Relaxed surfaces of Ni3Si2 (Cmcm)

Miller indices refer to the conventional cell with roughly a = 12.1 Å, b = 10.7 Å, c = 6.9 Å. A slab's termination, or an adsorbate's site, needn't be the most stable one. Unless it was free, the lattice is the bulk crystal's, which may come from another functional.

A (100) slab with H added as an adsorbate (1 H, 48 Ni and 32 Si atoms), relaxed in RPBE with the first 54 atoms held:
81
Lattice="6.982 0 0 0 10.9051 0 0 0 25.0085" pbc="T T F"
Ni 3.926 1.39 6.052
Ni 6.548 1.39 6.052
Ni 1.746 2.837 6.1
Ni 1.746 5.344 6.058
Ni 5.237 5.561 6.058
Ni 5.237 8.068 6.1
Ni 0.434 9.515 6.052
Ni 3.057 9.515 6.052
Si 1.746 0.552 6.184
Si 3.817 3.747 6.248
Si 6.656 3.747 6.248
Si 0.326 7.158 6.248
Si 3.165 7.158 6.248
Si 5.237 10.353 6.184
Si 5.237 1.715 7.991
Si 1.746 9.19 7.991
Ni 0 0 8.081
Ni 3.491 0 8.081
Si 1.746 4.437 8.18
Si 5.237 6.468 8.18
Ni 0.409 2.567 8.274
Ni 3.082 2.567 8.274
Ni 5.237 4.17 8.252
Ni 1.746 6.735 8.252
Ni 3.9 8.338 8.274
Ni 6.574 8.338 8.274
Si 1.746 0.651 9.504
Si 5.237 10.254 9.504
Si 3.773 3.758 10.092
Si 6.7 3.758 10.092
Si 0.282 7.147 10.092
Si 3.209 7.147 10.092
Ni 3.934 1.278 10.245
Ni 6.539 1.278 10.245
Ni 0.443 9.627 10.245
Ni 3.048 9.627 10.245
Ni 1.746 5.376 10.455
Ni 5.237 5.529 10.455
Ni 1.746 2.656 10.644
Ni 5.237 8.25 10.644
Ni 5.237 2.797 11.865
Ni 1.746 8.108 11.865
Ni 5.237 0.077 12.054
Ni 1.746 10.828 12.054
Ni 0.443 4.175 12.264
Ni 3.048 4.175 12.264
Ni 3.934 6.731 12.264
Ni 6.539 6.731 12.264
Si 0.282 1.695 12.416
Si 3.209 1.695 12.416
Si 3.773 9.21 12.416
Si 6.7 9.21 12.416
Si 5.237 4.802 13.004
Si 1.746 6.104 13.004
Ni 3.898 2.873 14.249
Ni 6.57 2.876 14.247
Ni 0.411 8.018 14.232
Ni 3.083 8.022 14.234
Si 5.237 1.007 14.305
Ni 1.747 1.301 14.284
Ni 5.235 9.618 14.256
Si 1.742 9.893 14.342
Si 1.744 3.748 14.427
Ni 3.495 5.442 14.433
Ni 6.98 5.44 14.427
Si 5.238 7.168 14.501
Si 3.255 1.609 16.244
Si 1.752 6.052 16.172
Si 0.244 1.653 16.252
Si 5.23 4.906 16.295
Si 3.814 9.223 16.267
Si 6.639 9.182 16.28
Ni 5.261 0.115 16.444
Ni 5.229 2.651 16.448
Ni 3.009 4.034 16.448
Ni 6.549 6.839 16.438
Ni 3.934 6.861 16.44
Ni 1.747 8.322 16.393
Ni 0.472 4.047 16.45
Ni 1.711 10.818 16.466
H 1.736 3.447 17.307

A (100) slab with OH added as an adsorbate (1 H, 48 Ni, 1 O and 32 Si atoms), relaxed in RPBE with the first 54 atoms held:
82
Lattice="6.982 0 0 0 10.9051 0 0 0 25.0085" pbc="T T F"
Ni 3.926 1.39 6.052
Ni 6.548 1.39 6.052
Ni 1.746 2.837 6.1
Ni 1.746 5.344 6.058
Ni 5.237 5.561 6.058
Ni 5.237 8.068 6.1
Ni 0.434 9.515 6.052
Ni 3.057 9.515 6.052
Si 1.746 0.552 6.184
Si 3.817 3.747 6.248
Si 6.656 3.747 6.248
Si 0.326 7.158 6.248
Si 3.165 7.158 6.248
Si 5.237 10.353 6.184
Si 5.237 1.715 7.991
Si 1.746 9.19 7.991
Ni 0 0 8.081
Ni 3.491 0 8.081
Si 1.746 4.437 8.18
Si 5.237 6.468 8.18
Ni 0.409 2.567 8.274
Ni 3.082 2.567 8.274
Ni 5.237 4.17 8.252
Ni 1.746 6.735 8.252
Ni 3.9 8.338 8.274
Ni 6.574 8.338 8.274
Si 1.746 0.651 9.504
Si 5.237 10.254 9.504
Si 3.773 3.758 10.092
Si 6.7 3.758 10.092
Si 0.282 7.147 10.092
Si 3.209 7.147 10.092
Ni 3.934 1.278 10.245
Ni 6.539 1.278 10.245
Ni 0.443 9.627 10.245
Ni 3.048 9.627 10.245
Ni 1.746 5.376 10.455
Ni 5.237 5.529 10.455
Ni 1.746 2.656 10.644
Ni 5.237 8.25 10.644
Ni 5.237 2.797 11.865
Ni 1.746 8.108 11.865
Ni 5.237 0.077 12.054
Ni 1.746 10.828 12.054
Ni 0.443 4.175 12.264
Ni 3.048 4.175 12.264
Ni 3.934 6.731 12.264
Ni 6.539 6.731 12.264
Si 0.282 1.695 12.416
Si 3.209 1.695 12.416
Si 3.773 9.21 12.416
Si 6.7 9.21 12.416
Si 5.237 4.802 13.004
Si 1.746 6.104 13.004
Ni 0.41 8.033 14.24
Ni 3.078 8.027 14.238
Si 5.233 1.008 14.26
Ni 1.744 1.307 14.278
Ni 3.907 2.881 14.258
Ni 6.577 2.873 14.265
Ni 5.238 9.622 14.262
Si 1.747 3.755 14.412
Ni 3.508 5.423 14.448
Si 1.752 9.906 14.357
Ni 6.959 5.426 14.452
Si 5.234 7.178 14.474
Si 1.737 6.187 15.966
Si 0.178 1.555 16.174
Si 3.309 1.638 16.185
Si 5.245 4.95 16.259
Si 3.848 9.207 16.299
Si 6.653 9.266 16.283
Ni 5.2 0.153 16.431
Ni 3.925 6.877 16.426
Ni 6.532 6.91 16.426
Ni 1.744 8.402 16.39
Ni 5.258 2.706 16.498
Ni 0.501 4.081 16.486
Ni 3.006 4.074 16.491
Ni 1.804 10.884 16.488
O 1.747 3.777 17.951
H 1.741 2.852 18.259

A (100) slab with OH added as an adsorbate (1 H, 48 Ni, 1 O and 32 Si atoms), relaxed in RPBE with the first 54 atoms held:
82
Lattice="6.982 0 0 0 10.9051 0 0 0 25.0085" pbc="T T F"
Ni 3.926 1.39 6.052
Ni 6.548 1.39 6.052
Ni 1.746 2.837 6.1
Ni 1.746 5.344 6.058
Ni 5.237 5.561 6.058
Ni 5.237 8.068 6.1
Ni 0.434 9.515 6.052
Ni 3.057 9.515 6.052
Si 1.746 0.552 6.184
Si 3.817 3.747 6.248
Si 6.656 3.747 6.248
Si 0.326 7.158 6.248
Si 3.165 7.158 6.248
Si 5.237 10.353 6.184
Si 5.237 1.715 7.991
Si 1.746 9.19 7.991
Ni 0 0 8.081
Ni 3.491 0 8.081
Si 1.746 4.437 8.18
Si 5.237 6.468 8.18
Ni 0.409 2.567 8.274
Ni 3.082 2.567 8.274
Ni 5.237 4.17 8.252
Ni 1.746 6.735 8.252
Ni 3.9 8.338 8.274
Ni 6.574 8.338 8.274
Si 1.746 0.651 9.504
Si 5.237 10.254 9.504
Si 3.773 3.758 10.092
Si 6.7 3.758 10.092
Si 0.282 7.147 10.092
Si 3.209 7.147 10.092
Ni 3.934 1.278 10.245
Ni 6.539 1.278 10.245
Ni 0.443 9.627 10.245
Ni 3.048 9.627 10.245
Ni 1.746 5.376 10.455
Ni 5.237 5.529 10.455
Ni 1.746 2.656 10.644
Ni 5.237 8.25 10.644
Ni 5.237 2.797 11.865
Ni 1.746 8.108 11.865
Ni 5.237 0.077 12.054
Ni 1.746 10.828 12.054
Ni 0.443 4.175 12.264
Ni 3.048 4.175 12.264
Ni 3.934 6.731 12.264
Ni 6.539 6.731 12.264
Si 0.282 1.695 12.416
Si 3.209 1.695 12.416
Si 3.773 9.21 12.416
Si 6.7 9.21 12.416
Si 5.237 4.802 13.004
Si 1.746 6.104 13.004
Ni 3.895 2.889 14.238
Ni 6.578 2.889 14.238
Ni 0.412 8.007 14.235
Ni 3.079 8.007 14.235
Ni 5.237 9.612 14.248
Si 5.237 1.013 14.346
Ni 1.746 1.289 14.262
Si 1.746 9.881 14.304
Ni 3.531 5.453 14.419
Ni 6.942 5.453 14.419
Si 1.746 3.782 14.524
Si 5.237 7.178 14.578
Si 3.792 9.164 16.246
Si 6.681 9.164 16.246
Si 0.333 1.694 16.257
Si 3.158 1.694 16.257
Si 5.237 4.875 16.273
Ni 5.237 2.589 16.393
Ni 0.452 4.086 16.447
Ni 3.039 4.086 16.447
Ni 1.746 8.183 16.434
Ni 1.746 10.746 16.428
Ni 5.237 0.06 16.454
Ni 3.899 6.79 16.497
Ni 6.574 6.79 16.497
Si 1.746 5.944 17.229
O 1.746 5.995 18.923
H 1.746 5.136 19.375

A (100) slab with OH added as an adsorbate (1 H, 48 Ni, 1 O and 32 Si atoms), relaxed in RPBE with the first 54 atoms held:
82
Lattice="6.982 0 0 0 10.9051 0 0 0 25.0085" pbc="T T F"
Ni 3.926 1.39 6.052
Ni 6.548 1.39 6.052
Ni 1.746 2.837 6.1
Ni 1.746 5.344 6.058
Ni 5.237 5.561 6.058
Ni 5.237 8.068 6.1
Ni 0.434 9.515 6.052
Ni 3.057 9.515 6.052
Si 1.746 0.552 6.184
Si 3.817 3.747 6.248
Si 6.656 3.747 6.248
Si 0.326 7.158 6.248
Si 3.165 7.158 6.248
Si 5.237 10.353 6.184
Si 5.237 1.715 7.991
Si 1.746 9.19 7.991
Ni 0 0 8.081
Ni 3.491 0 8.081
Si 1.746 4.437 8.18
Si 5.237 6.468 8.18
Ni 0.409 2.567 8.274
Ni 3.082 2.567 8.274
Ni 5.237 4.17 8.252
Ni 1.746 6.735 8.252
Ni 3.9 8.338 8.274
Ni 6.574 8.338 8.274
Si 1.746 0.651 9.504
Si 5.237 10.254 9.504
Si 3.773 3.758 10.092
Si 6.7 3.758 10.092
Si 0.282 7.147 10.092
Si 3.209 7.147 10.092
Ni 3.934 1.278 10.245
Ni 6.539 1.278 10.245
Ni 0.443 9.627 10.245
Ni 3.048 9.627 10.245
Ni 1.746 5.376 10.455
Ni 5.237 5.529 10.455
Ni 1.746 2.656 10.644
Ni 5.237 8.25 10.644
Ni 5.237 2.797 11.865
Ni 1.746 8.108 11.865
Ni 5.237 0.077 12.054
Ni 1.746 10.828 12.054
Ni 0.443 4.175 12.264
Ni 3.048 4.175 12.264
Ni 3.934 6.731 12.264
Ni 6.539 6.731 12.264
Si 0.282 1.695 12.416
Si 3.209 1.695 12.416
Si 3.773 9.21 12.416
Si 6.7 9.21 12.416
Si 5.237 4.802 13.004
Si 1.746 6.104 13.004
Ni 3.912 2.894 14.202
Ni 0.42 8.02 14.243
Ni 3.091 8.023 14.234
Si 5.237 1.01 14.268
Ni 1.716 1.302 14.326
Ni 6.592 2.863 14.272
Ni 5.26 9.619 14.26
Si 1.758 9.888 14.292
Si 1.754 3.748 14.439
Ni 3.492 5.462 14.402
Ni 0.02 5.422 14.471
Si 5.244 7.168 14.487
Si 3.275 1.662 16.161
Si 5.263 4.918 16.229
Ni 5.251 2.64 16.347
Si 1.747 6.015 16.263
Si 3.87 9.126 16.287
Si 6.73 9.297 16.255
Ni 5.166 0.117 16.43
Si 0.231 1.46 16.429
Ni 3.087 4.071 16.389
Ni 3.935 6.811 16.443
Ni 6.536 6.903 16.442
Ni 1.761 8.273 16.423
Ni 1.927 10.751 16.42
Ni 0.476 4.054 16.491
O 0.718 2.491 17.826
H 1.66 2.415 18.087

A (100) slab (48 Ni and 32 Si atoms), relaxed in RPBE with the first 54 atoms held:
80
Lattice="6.982 0 0 0 10.9051 0 0 0 25.0085" pbc="T T F"
Ni 3.926 1.39 6.052
Ni 6.548 1.39 6.052
Ni 1.746 2.837 6.1
Ni 1.746 5.344 6.058
Ni 5.237 5.561 6.058
Ni 5.237 8.068 6.1
Ni 0.434 9.515 6.052
Ni 3.057 9.515 6.052
Si 1.746 0.552 6.184
Si 3.817 3.747 6.248
Si 6.656 3.747 6.248
Si 0.326 7.158 6.248
Si 3.165 7.158 6.248
Si 5.237 10.353 6.184
Si 5.237 1.715 7.991
Si 1.746 9.19 7.991
Ni 0 0 8.081
Ni 3.491 0 8.081
Si 1.746 4.437 8.18
Si 5.237 6.468 8.18
Ni 0.409 2.567 8.274
Ni 3.082 2.567 8.274
Ni 5.237 4.17 8.252
Ni 1.746 6.735 8.252
Ni 3.9 8.338 8.274
Ni 6.574 8.338 8.274
Si 1.746 0.651 9.504
Si 5.237 10.254 9.504
Si 3.773 3.758 10.092
Si 6.7 3.758 10.092
Si 0.282 7.147 10.092
Si 3.209 7.147 10.092
Ni 3.934 1.278 10.245
Ni 6.539 1.278 10.245
Ni 0.443 9.627 10.245
Ni 3.048 9.627 10.245
Ni 1.746 5.376 10.455
Ni 5.237 5.529 10.455
Ni 1.746 2.656 10.644
Ni 5.237 8.25 10.644
Ni 5.237 2.797 11.865
Ni 1.746 8.108 11.865
Ni 5.237 0.077 12.054
Ni 1.746 10.828 12.054
Ni 0.443 4.175 12.264
Ni 3.048 4.175 12.264
Ni 3.934 6.731 12.264
Ni 6.539 6.731 12.264
Si 0.282 1.695 12.416
Si 3.209 1.695 12.416
Si 3.773 9.21 12.416
Si 6.7 9.21 12.416
Si 5.237 4.802 13.004
Si 1.746 6.104 13.004
Ni 3.9 2.887 14.234
Ni 6.574 2.886 14.235
Ni 0.408 8.019 14.235
Ni 3.082 8.019 14.234
Si 5.236 1.017 14.331
Ni 1.746 1.283 14.256
Ni 5.237 9.623 14.256
Si 1.746 9.888 14.332
Ni 0 5.453 14.428
Ni 3.491 5.453 14.426
Si 1.746 3.736 14.523
Si 5.236 7.17 14.524
Si 0.325 1.704 16.263
Si 3.163 1.712 16.265
Si 5.237 4.9 16.332
Si 1.744 6.008 16.327
Si 3.82 9.196 16.265
Si 6.656 9.202 16.264
Ni 5.236 2.616 16.408
Ni 1.745 8.292 16.407
Ni 5.232 0.107 16.45
Ni 0.435 4.064 16.458
Ni 3.057 4.068 16.458
Ni 3.925 6.84 16.459
Ni 6.547 6.843 16.459
Ni 1.75 10.8 16.45
